Relaxed structures: Pnma MgB4(100) on P-3m1 Ge2Sb2Te5(0001)

1 cell of MgB4(100) on 2 of Ge2Sb2Te5(0001), with [010] along [11-20]; the film is strained by −0.6% and −3.1% in the plane and +0.7% along its normal. The learned potential PET-MAD placed the film on the substrate, for up to three pairs of terminations. DFT then relaxed up to 6 Å on each side of the interface, with the rest of the substrate held and the rest of the film rigid, and the same atoms of each slab alone.

The interface (64 B, 8 Ge, 16 Mg, 8 Sb and 20 Te atoms), relaxed in r2SCAN+rVV10:
116
Lattice="4.2433 0 0 0 7.3495 0 0 0 69.12" pbc="T T F"
Te 2.125 1.227 7.229
Te 0.003 4.902 7.229
Sb 0.006 0.004 8.935
Sb 2.127 3.679 8.935
Te 0.002 2.452 10.951
Te 2.124 6.127 10.951
Ge 2.122 1.225 12.611
Ge 0 4.9 12.611
Te 0 0 14.329
Te 2.122 3.675 14.329
Ge 0 2.45 16.048
Ge 2.122 6.125 16.048
Te 2.122 1.225 17.708
Te 0 4.9 17.708
Sb 0 0 19.737
Sb 2.122 3.675 19.737
Te 0 2.45 21.439
Te 2.122 6.125 21.439
Te 2.122 1.225 24.55
Te 0 4.9 24.55
Sb 0 0 26.253
Sb 2.122 3.675 26.253
Te 0 2.45 28.282
Te 2.122 6.125 28.282
Ge 2.122 1.225 29.941
Ge 0 4.9 29.941
Te 0 0 31.66
Te 2.122 3.675 31.66
Ge 0 2.45 33.379
Ge 2.122 6.125 33.379
Te 4.243 4.916 35.049
Te 2.121 1.208 35.092
Sb 4.243 0.109 37.023
Sb 2.122 3.757 37.087
Te 4.243 2.506 38.797
Te 2.12 6.095 38.853
Mg 4.239 6.044 41.162
B 4.237 2.317 41.389
B 0.927 0.985 41.576
B 3.304 0.985 41.576
B 4.237 3.908 42.011
B 2.116 0.068 42.24
B 1.303 4.557 42.815
B 2.929 4.558 42.815
Mg 2.117 2.441 43.049
B 2.116 6.068 43.239
B 4.237 3.943 43.841
Mg 4.237 0.331 43.852
B 0.811 5.483 44.266
B 3.42 5.483 44.266
B 4.237 2.479 44.734
B 2.116 6.166 45.067
B 1.301 1.812 45.526
B 2.929 1.812 45.526
B 2.115 0.271 45.995
Mg 2.115 3.981 45.962
B 4.236 2.462 46.541
Mg 4.237 6.055 46.513
B 0.81 0.916 47.008
B 3.42 0.917 47.01
B 4.237 3.916 47.472
B 2.115 0.243 47.812
B 1.299 4.588 48.277
B 2.931 4.586 48.276
B 2.114 6.136 48.742
Mg 2.117 2.378 48.777
Mg 4.235 0.338 49.26
B 4.236 3.93 49.291
B 0.807 5.478 49.757
B 3.42 5.477 49.755
B 4.236 2.476 50.225
B 2.115 6.151 50.559
B 1.297 1.803 51.029
B 2.929 1.805 51.029
B 2.115 0.256 51.496
Mg 2.112 4.015 51.522
B 4.236 2.462 52.044
Mg 4.237 6.055 52.017
B 0.81 0.916 52.512
B 3.42 0.917 52.513
B 4.237 3.916 52.976
B 2.115 0.243 53.315
B 1.299 4.588 53.78
B 2.931 4.586 53.78
B 2.114 6.136 54.245
Mg 2.117 2.378 54.28
Mg 4.235 0.338 54.763
B 4.236 3.93 54.794
B 0.807 5.478 55.26
B 3.42 5.477 55.258
B 4.236 2.476 55.728
B 2.115 6.151 56.063
B 1.297 1.803 56.532
B 2.929 1.805 56.532
B 2.115 0.256 56.999
Mg 2.112 4.015 57.026
B 4.236 2.462 57.548
Mg 4.237 6.055 57.52
B 0.805 0.91 58.027
B 3.426 0.909 58.028
B 4.234 3.884 58.514
B 2.114 0.217 58.771
B 1.297 4.568 59.296
B 2.93 4.569 59.296
B 2.113 6.124 59.643
Mg 2.12 2.323 59.689
B 4.235 4.011 60.374
Mg 4.235 0.36 60.686
B 0.802 5.559 60.701
B 3.425 5.558 60.701
B 4.234 2.699 61.455
B 2.114 6.239 61.485
B 2.108 0.477 62.001
B 1.3 1.87 61.973
B 2.925 1.865 61.971
Mg 2.113 4.016 62.005

The strained slab of Pnma MgB4(100) alone (64 B and 16 Mg atoms), relaxed in r2SCAN+rVV10:
80
Lattice="4.2433 0 0 0 7.3495 0 0 0 33.6" pbc="T T F"
B 4.229 2.275 6.508
Mg 4.227 6.067 6.468
B 0.93 0.97 6.574
B 3.284 0.972 6.573
B 4.232 3.876 7.048
B 2.107 0.008 7.195
B 1.301 4.52 7.867
B 2.921 4.521 7.868
Mg 2.113 2.408 8.056
B 2.11 6.044 8.244
Mg 4.242 0.362 8.938
B 4.232 3.936 8.884
B 0.807 5.486 9.288
B 3.415 5.487 9.287
B 4.232 2.487 9.783
B 2.111 6.178 10.082
B 1.298 1.815 10.563
B 2.923 1.814 10.562
B 2.111 0.275 11.024
Mg 2.111 3.982 11.009
Mg 4.232 6.054 11.549
B 4.232 2.461 11.577
B 0.806 0.915 12.044
B 3.416 0.915 12.046
B 4.232 3.915 12.508
B 2.11 0.242 12.848
B 1.294 4.587 13.313
B 2.926 4.585 13.312
Mg 2.112 2.377 13.813
B 2.11 6.135 13.777
Mg 4.23 0.336 14.295
B 4.231 3.929 14.326
B 0.803 5.477 14.792
B 3.415 5.476 14.79
B 4.231 2.475 15.261
B 2.11 6.15 15.595
B 1.293 1.802 16.065
B 2.925 1.804 16.065
B 2.11 0.255 16.531
Mg 2.107 4.013 16.558
B 4.232 2.461 17.08
Mg 4.232 6.054 17.052
B 0.806 0.915 17.547
B 3.416 0.915 17.549
B 4.232 3.915 18.011
B 2.11 0.242 18.351
B 1.294 4.587 18.816
B 2.926 4.585 18.816
Mg 2.112 2.377 19.316
B 2.11 6.135 19.281
Mg 4.23 0.336 19.799
B 4.231 3.929 19.83
B 0.803 5.477 20.296
B 3.415 5.476 20.294
B 4.231 2.475 20.764
B 2.11 6.15 21.099
B 1.293 1.802 21.568
B 2.925 1.804 21.568
B 2.11 0.255 22.035
Mg 2.107 4.013 22.061
B 4.232 2.461 22.584
Mg 4.232 6.054 22.556
B 0.8 0.909 23.062
B 3.421 0.908 23.064
B 4.23 3.883 23.549
B 2.109 0.216 23.807
B 1.292 4.567 24.332
B 2.925 4.568 24.332
Mg 2.115 2.322 24.724
B 2.108 6.123 24.678
B 4.231 4.01 25.41
Mg 4.23 0.359 25.722
B 0.798 5.557 25.737
B 3.42 5.556 25.737
B 4.229 2.698 26.491
B 2.109 6.238 26.52
B 2.104 0.476 27.036
B 1.295 1.869 27.009
B 2.92 1.864 27.006
Mg 2.109 4.015 27.041
